Relaxed crystal structures

NpAuHg (P63/mmc), relaxed in r2SCAN:
{"group": "P6_3/mmc", "cell": {"a": 4.899, "c": 6.632}, "sites": [["Np", "2a", 0, 0, 0], ["Au", "2c", "1/3", "2/3", 0.25], ["Hg", "2d", "1/3", "2/3", 0.75]]}
